Relaxed structures from a DFT study of these cases:
- HfCl4 adsorbed on a full inhibitor layer of acetic acid (bound by AcOH → C2H3O2* + ½ H2; 6.7 per nm²), less one molecule per cell, on bare Cu(111)
- the reaction [C2H3O2]* + HfCl4 → Cl* + [C2H3O2]HfCl3* at a full inhibitor layer of acetic acid (bound by AcOH → C2H3O2* + ½ H2; 6.7 per nm²) on bare Cu(111)
- the reaction [C2H3O2]* + HfCl4 → Cl* + [C2H3O2]HfCl3* at a full inhibitor layer of acetic acid (bound by AcOH → C2H3O2* + ½ H2; 6.7 per nm²), less one molecule per cell, on bare Cu(111)
- HfCl4 adsorbed on a full inhibitor layer of acetic acid (bound by AcOH → C2H3O2* + ½ H2; 6.7 per nm²) on bare Cu(111)
- the reaction HfCl4 → HfCl3* + Cl* at a full inhibitor layer of acetic acid (bound by AcOH → C2H3O2* + ½ H2; 6.7 per nm²) on bare Cu(111)

They can include metastable forms and reference structures, such as a clean host or a free molecule. Learned potentials proposed many of the starting structures, and made any amorphous part.

A slab (C18Cl4Cu108H27HfO18), relaxed in r2SCAN+rVV10 with the first 54 atoms held:
176
Lattice="13.0813 0 0 -6.5407 11.3288 0 0 0 25" pbc="T T F"
Cu 2.907 0 6
Cu 7.267 0 6
Cu 11.628 0 6
Cu 0.727 1.259 6
Cu 5.087 1.259 6
Cu 9.448 1.259 6
Cu -1.454 2.518 6
Cu 2.907 2.518 6
Cu 7.267 2.518 6
Cu 0.727 3.776 6
Cu 5.087 3.776 6
Cu 9.448 3.776 6
Cu -1.454 5.035 6
Cu 2.907 5.035 6
Cu 7.267 5.035 6
Cu -3.634 6.294 6
Cu 0.727 6.294 6
Cu 5.087 6.294 6
Cu -1.454 7.553 6
Cu 2.907 7.553 6
Cu 7.267 7.553 6
Cu -3.634 8.811 6
Cu 0.727 8.811 6
Cu 5.087 8.811 6
Cu -5.814 10.07 6
Cu -1.453 10.07 6
Cu 2.907 10.07 6
Cu 1.454 0 8.056
Cu 5.814 0 8.056
Cu 10.174 0 8.056
Cu -0.727 1.259 8.056
Cu 3.634 1.259 8.056
Cu 7.994 1.259 8.056
Cu 1.454 2.518 8.056
Cu 5.814 2.518 8.056
Cu 10.174 2.518 8.056
Cu -0.727 3.776 8.056
Cu 3.634 3.776 8.056
Cu 7.994 3.776 8.056
Cu -2.907 5.035 8.056
Cu 1.454 5.035 8.056
Cu 5.814 5.035 8.056
Cu -0.727 6.294 8.056
Cu 3.634 6.294 8.056
Cu 7.994 6.294 8.056
Cu -2.907 7.553 8.056
Cu 1.454 7.553 8.056
Cu 5.814 7.553 8.056
Cu -5.087 8.811 8.056
Cu -0.727 8.811 8.056
Cu 3.634 8.811 8.056
Cu -2.907 10.07 8.056
Cu 1.454 10.07 8.056
Cu 5.814 10.07 8.056
Cu 2.175 1.228 10.104
Cu 10.885 1.243 10.094
Cu 6.533 1.252 10.08
Cu -0.017 2.48 10.108
Cu 4.336 2.514 10.127
Cu 8.695 2.503 10.079
Cu 10.889 3.741 10.144
Cu 2.186 3.758 10.09
Cu 6.495 3.778 10.139
Cu -0.003 5.018 10.074
Cu 8.69 5.005 10.134
Cu -2.195 6.246 10.077
Cu 2.186 6.287 10.131
Cu 0.001 7.529 10.082
Cu 8.695 7.504 10.083
Cu -2.186 8.785 10.06
Cu 2.185 8.794 10.111
Cu 4.344 10.032 10.13
Cu -4.386 10.059 10.085
Cu 0.005 10.061 10.078
Cu -2.173 11.292 10.076
Cu 2.161 11.301 10.121
Cu 6.536 11.313 10.101
Cu 4.359 5.04 10.155
Cu 6.529 6.296 10.155
Cu 4.362 7.547 10.188
Cu 6.536 8.788 10.158
Cu 0.709 3.745 12.044
Cu -1.484 7.505 12.042
Cu -3.628 8.785 12.011
Cu 7.221 0.005 12.126
Cu 11.608 0.002 12.082
Cu 5.078 1.222 12.07
Cu 9.448 1.231 12.084
Cu 2.863 2.452 12.15
Cu 7.198 2.496 12.091
Cu -1.465 4.939 12.13
Cu 2.855 5.012 12.126
Cu 9.476 6.217 12.121
Cu 0.705 6.307 12.114
Cu 0.704 8.785 12.086
Cu -1.433 9.957 12.105
Cu -5.782 10.117 12.141
Cu -3.544 11.246 12.089
Cu 0.733 1.251 12.169
Cu 11.635 2.464 12.218
Cu 5.012 3.717 12.246
Cu 9.455 3.722 12.153
Cu 7.234 5.014 12.162
Cu 5.084 6.303 12.22
Cu 2.871 7.561 12.196
Cu 7.341 7.561 12.216
Cu 5.121 8.847 12.236
Cu 2.863 10.09 12.181
O 8.425 2.669 13.688
O -0.337 5.596 13.724
O 3.378 0.028 14.033
O 6.638 0.217 14.032
O 2.079 1.848 13.964
O 2.649 4.815 14.043
O -3.084 6.765 13.962
O -0.77 9.486 14.004
O 7.201 5.11 14.108
O 2.736 7.778 14.127
O 8.049 7.858 14.116
O 2.614 10.018 14.129
O -5.934 10.522 14.055
O 4.519 3.585 14.196
O 5.348 6.361 14.165
O 5.331 9.222 14.162
Cl 11.812 1.879 14.459
C 2.677 0.913 14.595
C -3.931 7.473 14.595
C -0.353 10.523 14.614
C 3.539 4.208 14.703
C 6.338 5.813 14.714
C 2.744 8.901 14.709
C 6.233 9.921 14.696
C 8.399 2.994 14.921
C -0.474 5.632 14.986
H 6.32 2.631 15.233
O 9.388 3.593 15.422
H -0.017 7.633 15.398
H 1.343 6.532 15.517
O -1.249 4.836 15.57
C 7.256 2.615 15.786
C 0.284 6.644 15.759
H -2.871 8.769 15.849
C -3.546 7.916 15.975
C 2.582 0.887 16.085
H 7.452 1.596 16.123
C -0.395 10.538 16.115
C 3.391 4.26 16.195
C 6.518 6.003 16.194
C 2.883 8.893 16.204
C 6.209 10.092 16.184
H 5.49 0.02 16.436
H 1.612 1.251 16.414
H 5.65 11.004 16.415
H 3.341 1.561 16.49
H 2.412 3.869 16.478
H 3.421 5.308 16.501
H 7.532 5.754 16.501
H 6.279 7.034 16.451
H -3.012 7.124 16.499
H 3.592 8.115 16.487
H -4.416 8.236 16.543
H -0.758 9.596 16.517
H 0.603 10.751 16.502
H -3.761 11.212 16.455
Hf 11.032 3.269 16.628
H 3.201 9.866 16.568
H -5.864 10.212 16.572
H 7.232 3.261 16.66
H 4.178 3.707 16.702
H 5.823 5.357 16.731
H 1.921 8.643 16.657
H 5.705 9.258 16.664
H 0.099 6.54 16.826
Cl 10.054 1.208 17.38
Cl 0.078 2.887 17.658
Cl 10.136 4.704 18.285

A slab (C18Cl4Cu108H27HfO18), relaxed in r2SCAN+rVV10 with the first 54 atoms held:
176
Lattice="13.0813 0 0 -6.5407 11.3288 0 0 0 25" pbc="T T F"
Cu 2.907 0 6
Cu 7.267 0 6
Cu 11.628 0 6
Cu 0.727 1.259 6
Cu 5.087 1.259 6
Cu 9.448 1.259 6
Cu -1.454 2.518 6
Cu 2.907 2.518 6
Cu 7.267 2.518 6
Cu 0.727 3.776 6
Cu 5.087 3.776 6
Cu 9.448 3.776 6
Cu -1.454 5.035 6
Cu 2.907 5.035 6
Cu 7.267 5.035 6
Cu -3.634 6.294 6
Cu 0.727 6.294 6
Cu 5.087 6.294 6
Cu -1.454 7.553 6
Cu 2.907 7.553 6
Cu 7.267 7.553 6
Cu -3.634 8.811 6
Cu 0.727 8.811 6
Cu 5.087 8.811 6
Cu -5.814 10.07 6
Cu -1.453 10.07 6
Cu 2.907 10.07 6
Cu 1.454 0 8.056
Cu 5.814 0 8.056
Cu 10.174 0 8.056
Cu -0.727 1.259 8.056
Cu 3.634 1.259 8.056
Cu 7.994 1.259 8.056
Cu 1.454 2.518 8.056
Cu 5.814 2.518 8.056
Cu 10.174 2.518 8.056
Cu -0.727 3.776 8.056
Cu 3.634 3.776 8.056
Cu 7.994 3.776 8.056
Cu -2.907 5.035 8.056
Cu 1.454 5.035 8.056
Cu 5.814 5.035 8.056
Cu -0.727 6.294 8.056
Cu 3.634 6.294 8.056
Cu 7.994 6.294 8.056
Cu -2.907 7.553 8.056
Cu 1.454 7.553 8.056
Cu 5.814 7.553 8.056
Cu -5.087 8.811 8.056
Cu -0.727 8.811 8.056
Cu 3.634 8.811 8.056
Cu -2.907 10.07 8.056
Cu 1.454 10.07 8.056
Cu 5.814 10.07 8.056
Cu 2.183 1.247 10.12
Cu 10.896 1.239 10.07
Cu 6.535 1.264 10.086
Cu 0.001 2.5 10.121
Cu 4.332 2.52 10.112
Cu 8.717 2.484 10.064
Cu 2.157 3.746 10.096
Cu 6.544 3.778 10.116
Cu 10.9 3.761 10.095
Cu -0.011 5.033 10.139
Cu 4.374 5.016 10.098
Cu 8.707 5.026 10.083
Cu -2.179 6.295 10.091
Cu 2.164 6.268 10.083
Cu -0.006 7.546 10.131
Cu 8.698 7.547 10.112
Cu 2.178 8.775 10.083
Cu 6.514 8.785 10.121
Cu -4.361 10.037 10.112
Cu 4.359 10.048 10.097
Cu -0.017 10.058 10.118
Cu -2.199 11.291 10.104
Cu 2.152 11.305 10.099
Cu 6.534 11.315 10.096
Cu 6.528 6.281 10.174
Cu 4.352 7.516 10.16
Cu -2.183 8.788 10.175
Cu 9.448 3.72 12.04
Cu 2.913 4.977 12.036
Cu 7.265 0.042 12.142
Cu 0.702 1.231 12.131
Cu 5.067 1.243 12.05
Cu 9.465 1.186 12.085
Cu 7.274 2.505 12.108
Cu 11.636 2.485 12.113
Cu 5.117 3.715 12.129
Cu -1.511 4.996 12.127
Cu 9.447 6.282 12.062
Cu 2.876 7.475 12.138
Cu 0.746 8.846 12.112
Cu 2.884 10.047 12.072
Cu 7.22 10.043 12.088
Cu -3.61 11.303 12.134
Cu 5.075 11.296 12.127
Cu 2.888 2.51 12.204
Cu 0.689 3.759 12.158
Cu 7.307 5.083 12.202
Cu 5.048 6.222 12.236
Cu 0.747 6.256 12.17
Cu -1.412 7.514 12.193
Cu 7.215 7.574 12.192
Cu -3.646 8.771 12.183
Cu 5.026 8.816 12.178
Cu -1.458 10.074 12.192
O 8.471 2.988 13.703
O 1.617 0.15 13.768
O 1.871 6.824 13.944
O 6.956 0.402 14.041
O -2.116 5.15 14.012
O 1.22 8.957 14.03
Cl 11.012 1.322 14.117
O 5.369 3.624 14.069
O 0.736 3.943 14.109
O -1.151 7.166 14.13
O 7.234 7.831 14.143
O -3.722 8.537 14.129
O 4.4 8.727 14.064
O -1.317 10.306 14.13
O 2.684 2.833 14.157
O 7.827 5.058 14.206
O 4.793 5.788 14.162
C 8.231 3.928 14.553
C 1.499 7.864 14.586
C 1.748 3.484 14.71
C 5.11 4.689 14.698
C -1.652 6.138 14.662
C 8.312 8.148 14.719
C -0.435 11.031 14.669
C 1.656 0.38 15.013
C 4.921 8.986 15.166
O 5.632 10.04 15.361
H -3.174 10.515 15.401
O 0.668 0.917 15.606
H 3.553 0.918 15.644
C 2.875 0.072 15.797
C 8.485 3.573 15.976
H 9.536 3.295 16.079
H 4.014 7.284 16.052
C 1.372 7.822 16.076
H 7.908 2.68 16.226
C 1.861 3.767 16.178
C 5.223 4.646 16.197
C -1.683 6.049 16.157
C 8.352 8.063 16.22
C -0.383 11.098 16.166
H 2.134 4.82 16.281
C 4.739 8.046 16.311
H 0.338 8.063 16.319
Hf 11.961 0.43 16.501
H 5.946 0.792 16.486
H 5.309 3.621 16.55
H 6.118 5.201 16.479
H -2.562 5.501 16.489
H -0.811 5.473 16.476
H 1.633 6.852 16.488
H 8.039 7.064 16.527
H 5.701 7.565 16.483
H 1.997 8.604 16.51
H 0.63 10.868 16.491
H 2.627 3.153 16.644
H -1.646 7.038 16.608
H -3.73 8.27 16.593
H 7.65 8.782 16.649
H -1.097 10.415 16.619
H 0.9 3.614 16.663
H 8.246 4.389 16.653
H 4.374 5.138 16.666
H -3.903 11.316 16.856
Cl 3.155 11.134 16.957
H 4.466 8.59 17.215
Cl -1.361 2.651 17.354
Cl 6.451 10.783 18.387

A slab (C18Cl4Cu108H27HfO18), relaxed in r2SCAN+rVV10 with the first 54 atoms held:
176
Lattice="13.0813 0 0 -6.5407 11.3288 0 0 0 25" pbc="T T F"
Cu 2.907 0 6
Cu 7.267 0 6
Cu 11.628 0 6
Cu 0.727 1.259 6
Cu 5.087 1.259 6
Cu 9.448 1.259 6
Cu -1.454 2.518 6
Cu 2.907 2.518 6
Cu 7.267 2.518 6
Cu 0.727 3.776 6
Cu 5.087 3.776 6
Cu 9.448 3.776 6
Cu -1.454 5.035 6
Cu 2.907 5.035 6
Cu 7.267 5.035 6
Cu -3.634 6.294 6
Cu 0.727 6.294 6
Cu 5.087 6.294 6
Cu -1.454 7.553 6
Cu 2.907 7.553 6
Cu 7.267 7.553 6
Cu -3.634 8.811 6
Cu 0.727 8.811 6
Cu 5.087 8.811 6
Cu -5.814 10.07 6
Cu -1.453 10.07 6
Cu 2.907 10.07 6
Cu 1.454 0 8.056
Cu 5.814 0 8.056
Cu 10.174 0 8.056
Cu -0.727 1.259 8.056
Cu 3.634 1.259 8.056
Cu 7.994 1.259 8.056
Cu 1.454 2.518 8.056
Cu 5.814 2.518 8.056
Cu 10.174 2.518 8.056
Cu -0.727 3.776 8.056
Cu 3.634 3.776 8.056
Cu 7.994 3.776 8.056
Cu -2.907 5.035 8.056
Cu 1.454 5.035 8.056
Cu 5.814 5.035 8.056
Cu -0.727 6.294 8.056
Cu 3.634 6.294 8.056
Cu 7.994 6.294 8.056
Cu -2.907 7.553 8.056
Cu 1.454 7.553 8.056
Cu 5.814 7.553 8.056
Cu -5.087 8.811 8.056
Cu -0.727 8.811 8.056
Cu 3.634 8.811 8.056
Cu -2.907 10.07 8.056
Cu 1.454 10.07 8.056
Cu 5.814 10.07 8.056
Cu 2.177 1.237 10.078
Cu 10.892 1.234 10.076
Cu 6.517 1.257 10.12
Cu -0.025 2.502 10.094
Cu 4.337 2.508 10.131
Cu 8.695 2.498 10.086
Cu 10.877 3.737 10.125
Cu 2.18 3.762 10.11
Cu 6.507 3.778 10.133
Cu 0.002 5.024 10.067
Cu 4.354 5.035 10.143
Cu 8.706 5.016 10.108
Cu -2.178 6.26 10.076
Cu 2.19 6.287 10.128
Cu 6.509 6.287 10.096
Cu -0.01 7.546 10.122
Cu 8.718 7.53 10.104
Cu -2.193 8.787 10.098
Cu 2.164 8.795 10.141
Cu 6.531 8.79 10.134
Cu -4.367 10.041 10.096
Cu 4.343 10.028 10.144
Cu 0.007 10.061 10.093
Cu -2.162 11.299 10.072
Cu 2.166 11.291 10.118
Cu 6.527 11.302 10.071
Cu 4.357 7.552 10.182
Cu -3.591 11.275 12.039
Cu 7.26 0.035 12.125
Cu 0.704 1.241 12.069
Cu 5.052 1.226 12.145
Cu 9.452 1.234 12.062
Cu 7.224 2.508 12.12
Cu 0.69 3.724 12.08
Cu -1.471 4.931 12.09
Cu 2.875 4.999 12.142
Cu 7.253 5.052 12.105
Cu -3.58 6.226 12.11
Cu 0.72 6.305 12.099
Cu -1.487 7.489 12.108
Cu 7.297 7.532 12.114
Cu -3.648 8.8 12.149
Cu -1.435 9.998 12.092
Cu -5.789 10.108 12.105
Cu 5.074 11.323 12.089
Cu 2.819 2.474 12.158
Cu 11.614 2.463 12.183
Cu 5.056 3.729 12.196
Cu 9.445 3.738 12.158
Cu 5.064 6.29 12.2
Cu 2.874 7.557 12.182
Cu 0.682 8.808 12.171
Cu 2.9 10.074 12.203
Cu 5.154 8.835 12.263
O -0.028 5.19 13.647
O 4.032 0.389 13.82
O 8.213 3.151 13.805
O 7.542 6.289 13.837
O -2.296 6.915 13.9
O -0.244 9.333 13.99
O -5.806 10.542 14.019
O 7.003 0.127 14.079
O 2.417 1.908 14.085
O 2.858 4.787 14.07
O 2.809 7.708 14.113
O -3.582 8.727 14.145
O 4.767 3.613 14.151
O 5.339 6.31 14.192
O 5.594 9.079 14.216
O 2.885 9.948 14.167
Cl 11.352 1.558 14.331
C 3.163 1.008 14.539
C 6.509 6.305 14.613
C -2.947 7.757 14.618
C 0.085 10.394 14.628
C 3.78 4.196 14.693
C 2.924 8.813 14.719
C 6.442 9.878 14.705
C -0.274 5.272 14.895
C 8.305 3.148 15.063
H 6.316 2.418 15.345
H 0.178 7.278 15.287
O -1.11 4.5 15.425
H 1.513 6.174 15.51
O 9.35 3.601 15.629
C 0.443 6.296 15.691
C 7.211 2.623 15.922
C 3.087 0.62 15.978
C 6.778 6.349 16.085
C -2.919 7.538 16.098
C 0.012 10.373 16.125
H -3.285 10.876 16.068
C 3.663 4.179 16.189
C 3.1 8.739 16.209
C 6.482 10.075 16.191
H 7.615 5.701 16.345
H -3.145 6.495 16.324
H 7.07 7.371 16.339
H 2.132 0.913 16.405
H 7.59 1.714 16.394
H 3.896 8.023 16.417
H -0.74 11.093 16.449
H 6.203 11.107 16.414
H 3.884 1.141 16.517
H 2.748 3.648 16.465
H 3.561 5.206 16.544
H -1.908 7.721 16.465
H -0.245 9.387 16.504
H -5.578 9.937 16.547
H 0.972 10.695 16.533
Hf 11.097 3.039 16.587
H -3.612 8.202 16.609
H 3.336 9.714 16.628
H 7.02 3.336 16.726
H 4.524 3.707 16.657
H 5.889 6.087 16.653
H 0.193 6.218 16.747
H 2.187 8.352 16.666
H 5.802 9.402 16.705
Cl 0.22 2.406 17.271
Cl 10.045 1.071 17.463
Cl -2.445 4.519 18.367

A slab (C18Cu108H27O18), relaxed in r2SCAN+rVV10 with the first 54 atoms held:
171
Lattice="13.0813 0 0 -6.5407 11.3288 0 0 0 25" pbc="T T F"
Cu 2.907 0 6
Cu 7.267 0 6
Cu 11.628 0 6
Cu 0.727 1.259 6
Cu 5.087 1.259 6
Cu 9.448 1.259 6
Cu -1.454 2.518 6
Cu 2.907 2.518 6
Cu 7.267 2.518 6
Cu 0.727 3.776 6
Cu 5.087 3.776 6
Cu 9.448 3.776 6
Cu -1.454 5.035 6
Cu 2.907 5.035 6
Cu 7.267 5.035 6
Cu -3.634 6.294 6
Cu 0.727 6.294 6
Cu 5.087 6.294 6
Cu -1.454 7.553 6
Cu 2.907 7.553 6
Cu 7.267 7.553 6
Cu -3.634 8.811 6
Cu 0.727 8.811 6
Cu 5.087 8.811 6
Cu -5.814 10.07 6
Cu -1.453 10.07 6
Cu 2.907 10.07 6
Cu 1.454 0 8.056
Cu 5.814 0 8.056
Cu 10.174 0 8.056
Cu -0.727 1.259 8.056
Cu 3.634 1.259 8.056
Cu 7.994 1.259 8.056
Cu 1.454 2.518 8.056
Cu 5.814 2.518 8.056
Cu 10.174 2.518 8.056
Cu -0.727 3.776 8.056
Cu 3.634 3.776 8.056
Cu 7.994 3.776 8.056
Cu -2.907 5.035 8.056
Cu 1.454 5.035 8.056
Cu 5.814 5.035 8.056
Cu -0.727 6.294 8.056
Cu 3.634 6.294 8.056
Cu 7.994 6.294 8.056
Cu -2.907 7.553 8.056
Cu 1.454 7.553 8.056
Cu 5.814 7.553 8.056
Cu -5.087 8.811 8.056
Cu -0.727 8.811 8.056
Cu 3.634 8.811 8.056
Cu -2.907 10.07 8.056
Cu 1.454 10.07 8.056
Cu 5.814 10.07 8.056
Cu 2.174 1.231 10.091
Cu 10.893 1.232 10.055
Cu 6.546 1.252 10.098
Cu 0.008 2.497 10.091
Cu 4.336 2.517 10.1
Cu 8.701 2.503 10.066
Cu 2.173 3.776 10.102
Cu 6.511 3.775 10.123
Cu 10.878 3.757 10.09
Cu 0.005 5.03 10.065
Cu 4.363 5.041 10.145
Cu 8.698 5.028 10.115
Cu -2.185 6.26 10.078
Cu 2.193 6.293 10.143
Cu 6.53 6.282 10.141
Cu -0.007 7.544 10.129
Cu 8.705 7.541 10.128
Cu -2.201 8.774 10.078
Cu -4.372 10.047 10.136
Cu 4.336 10.025 10.127
Cu 0.01 10.054 10.078
Cu -2.188 11.31 10.059
Cu 2.16 11.289 10.121
Cu 6.55 11.308 10.097
Cu 4.359 7.548 10.19
Cu 2.163 8.793 10.157
Cu 6.531 8.795 10.156
Cu -1.464 10.028 12.01
Cu 11.608 0.025 12.056
Cu 5.086 1.236 12.062
Cu 9.466 1.236 12.061
Cu 2.862 2.494 12.109
Cu 7.271 2.459 12.109
Cu 11.606 2.451 12.097
Cu 0.684 3.736 12.091
Cu 9.489 3.709 12.122
Cu -1.478 4.926 12.08
Cu 2.894 5.008 12.15
Cu 9.47 6.229 12.117
Cu 0.721 6.314 12.128
Cu -1.493 7.489 12.108
Cu -3.563 11.317 12.106
Cu 7.241 0.009 12.156
Cu 0.705 1.257 12.154
Cu 5.067 3.702 12.173
Cu 7.25 5.035 12.171
Cu 5.096 6.285 12.208
Cu 7.308 7.529 12.172
Cu 2.877 7.562 12.216
Cu -3.622 8.831 12.166
Cu 0.651 8.809 12.188
Cu 5.103 8.852 12.237
Cu -5.8 10.103 12.165
Cu 2.883 10.098 12.204
O -0.014 5.034 13.521
O 8.013 3.715 13.562
O -2.509 6.722 13.831
O 1.838 1.95 13.889
O 6.564 0.033 14.044
O -0.197 9.129 14.045
O 3.292 0.262 14.056
O 4.785 3.502 14.116
O 2.921 4.752 14.074
O 7.371 7.242 14.113
O 2.666 7.77 14.148
O -3.356 8.764 14.148
O -5.978 10.52 14.09
O 5.336 6.316 14.153
O 5.257 9.262 14.19
O 2.631 10.017 14.155
C 2.508 1.096 14.568
C -2.995 7.654 14.584
C -0.286 10.271 14.6
C 3.866 4.171 14.674
C 6.339 6.828 14.717
C 2.609 8.891 14.725
C 6.1 10.046 14.699
H 8.468 1.445 14.823
C -0.243 4.778 14.819
H 9.966 2.39 14.919
C 8.209 3.579 14.89
O -0.837 3.787 15.181
C 8.934 2.323 15.279
H -0.066 6.812 15.397
H 1.399 5.873 15.56
O 7.846 4.427 15.67
C 0.319 5.839 15.715
H -1.941 10.392 15.859
C -3.115 7.33 16.038
C -0.857 10.328 15.985
H 12.266 0.249 16.111
C 2.379 1.115 16.06
H 9.297 6.473 16.135
C 5.892 10.497 16.119
C 3.878 4.29 16.172
C 6.293 6.979 16.211
C 2.478 8.866 16.224
H 2.266 0.091 16.412
H 1.538 1.73 16.374
H 8.945 2.225 16.362
H 3.932 5.352 16.414
H -2.144 7.029 16.433
H 3.305 1.511 16.482
H 5.305 7.33 16.503
H 7.058 7.674 16.549
H 1.595 8.285 16.494
H -0.625 9.423 16.543
H -0.511 11.216 16.509
H 4.729 3.769 16.604
H 2.941 3.909 16.579
H -3.504 8.181 16.593
H 3.341 8.349 16.646
H 2.408 9.872 16.632
H 5.039 10 16.569
H 6.474 6.004 16.662
H 6.79 10.31 16.708
H 0.072 5.636 16.755

A slab (C18Cu108H27O18), relaxed in r2SCAN+rVV10 with the first 54 atoms held:
171
Lattice="13.0813 0 0 -6.5407 11.3288 0 0 0 25" pbc="T T F"
Cu 2.907 0 6
Cu 7.267 0 6
Cu 11.628 0 6
Cu 0.727 1.259 6
Cu 5.087 1.259 6
Cu 9.448 1.259 6
Cu -1.454 2.518 6
Cu 2.907 2.518 6
Cu 7.267 2.518 6
Cu 0.727 3.776 6
Cu 5.087 3.776 6
Cu 9.448 3.776 6
Cu -1.454 5.035 6
Cu 2.907 5.035 6
Cu 7.267 5.035 6
Cu -3.634 6.294 6
Cu 0.727 6.294 6
Cu 5.087 6.294 6
Cu -1.454 7.553 6
Cu 2.907 7.553 6
Cu 7.267 7.553 6
Cu -3.634 8.811 6
Cu 0.727 8.811 6
Cu 5.087 8.811 6
Cu -5.814 10.07 6
Cu -1.453 10.07 6
Cu 2.907 10.07 6
Cu 1.454 0 8.056
Cu 5.814 0 8.056
Cu 10.174 0 8.056
Cu -0.727 1.259 8.056
Cu 3.634 1.259 8.056
Cu 7.994 1.259 8.056
Cu 1.454 2.518 8.056
Cu 5.814 2.518 8.056
Cu 10.174 2.518 8.056
Cu -0.727 3.776 8.056
Cu 3.634 3.776 8.056
Cu 7.994 3.776 8.056
Cu -2.907 5.035 8.056
Cu 1.454 5.035 8.056
Cu 5.814 5.035 8.056
Cu -0.727 6.294 8.056
Cu 3.634 6.294 8.056
Cu 7.994 6.294 8.056
Cu -2.907 7.553 8.056
Cu 1.454 7.553 8.056
Cu 5.814 7.553 8.056
Cu -5.087 8.811 8.056
Cu -0.727 8.811 8.056
Cu 3.634 8.811 8.056
Cu -2.907 10.07 8.056
Cu 1.454 10.07 8.056
Cu 5.814 10.07 8.056
Cu 6.515 1.244 10.075
Cu 10.887 1.239 10.084
Cu 0.017 2.498 10.126
Cu 4.342 2.495 10.14
Cu 8.727 2.505 10.085
Cu 2.164 3.741 10.089
Cu 6.542 3.74 10.081
Cu 10.886 3.778 10.12
Cu -0.016 5.006 10.124
Cu 4.367 5.02 10.082
Cu 8.696 5.003 10.099
Cu -2.181 6.279 10.078
Cu 2.158 6.293 10.095
Cu 6.523 6.286 10.129
Cu -0.009 7.537 10.059
Cu 8.695 7.559 10.089
Cu -2.205 8.806 10.136
Cu 2.191 8.798 10.087
Cu 4.349 10.034 10.116
Cu -0.034 10.053 10.062
Cu -6.518 11.306 10.131
Cu -2.211 11.315 10.141
Cu 2.183 11.306 10.091
Cu 2.175 1.25 10.162
Cu 4.352 7.534 10.156
Cu 6.533 8.793 10.161
Cu -4.375 10.053 10.181
Cu 2.897 5.036 12.015
Cu 9.443 6.256 12.018
Cu 0.719 8.819 12.02
Cu 0.709 11.28 12.029
Cu 11.601 0.005 12.074
Cu 9.479 1.235 12.125
Cu 7.3 2.434 12.076
Cu 11.614 2.49 12.076
Cu 5.119 3.754 12.094
Cu 7.272 4.977 12.116
Cu 0.707 6.296 12.111
Cu -1.446 7.53 12.079
Cu 5.11 1.249 12.168
Cu 0.682 1.262 12.215
Cu 2.924 2.554 12.197
Cu 0.703 3.781 12.175
Cu 9.447 3.768 12.183
Cu -1.507 4.992 12.184
Cu 5.023 6.284 12.188
Cu 2.846 7.529 12.17
Cu 7.271 7.481 12.175
Cu -3.622 8.759 12.2
Cu 5.054 8.81 12.18
Cu -1.438 10.048 12.162
Cu 7.232 10.036 12.233
Cu 2.874 10.067 12.169
Cu -3.65 11.324 12.194
O 8.362 1.629 13.821
O 6.271 4.197 13.796
O -0.347 7.142 13.778
O 1.144 4.335 14.046
O 2.782 0.16 14.129
O 5.446 1.132 14.105
O 3.1 3.236 14.098
O 7.707 7.01 14.083
O 2.502 7.652 14.11
O -3.458 8.183 14.106
O 5.046 8.925 14.135
O 2.34 9.896 14.074
O -1.033 10.212 14.076
O 0.841 1.292 14.174
O 9.237 3.654 14.188
O -1.58 5.321 14.173
O 4.958 5.966 14.18
O 7.088 9.83 14.208
C 8.745 2.581 14.593
C 2.199 3.949 14.625
C 5.677 5.03 14.578
C -0.9 6.289 14.566
C 5.497 0.004 14.664
C 1.821 0.717 14.725
C 8.739 7.471 14.655
C 2.384 8.777 14.664
C 6.054 9.36 14.749
C 2.405 4.429 16.035
C 5.896 4.807 16.042
H 2.7 5.481 15.97
C -0.685 6.525 16.028
C 8.581 2.335 16.062
H 9.413 6.096 16.099
C 8.943 7.084 16.095
C 1.888 0.727 16.228
H 6.968 4.862 16.238
H 0.389 6.514 16.217
C 2.235 8.806 16.162
C -0.943 11.297 16.165
H 9.084 1.4 16.319
H 7.519 2.2 16.271
H 5.568 3.797 16.293
H -1.053 7.522 16.277
C 5.991 9.346 16.255
H 1.17 8.882 16.393
H 0.1 11.115 16.433
H 2.647 1.452 16.527
H 3.191 3.869 16.534
H 5.277 0.913 16.599
H 8.984 3.157 16.648
H 1.472 4.364 16.593
H 5.364 5.543 16.639
H -1.182 5.768 16.63
H 7.987 7.009 16.608
H -3.482 7.791 16.598
H 2.63 7.895 16.609
H 5.396 8.501 16.598
H 2.734 9.682 16.572
H 5.501 10.267 16.582
H -1.544 10.474 16.552
H -4.334 11.077 16.584
H 0.931 1.007 16.663
H 6.989 9.322 16.687
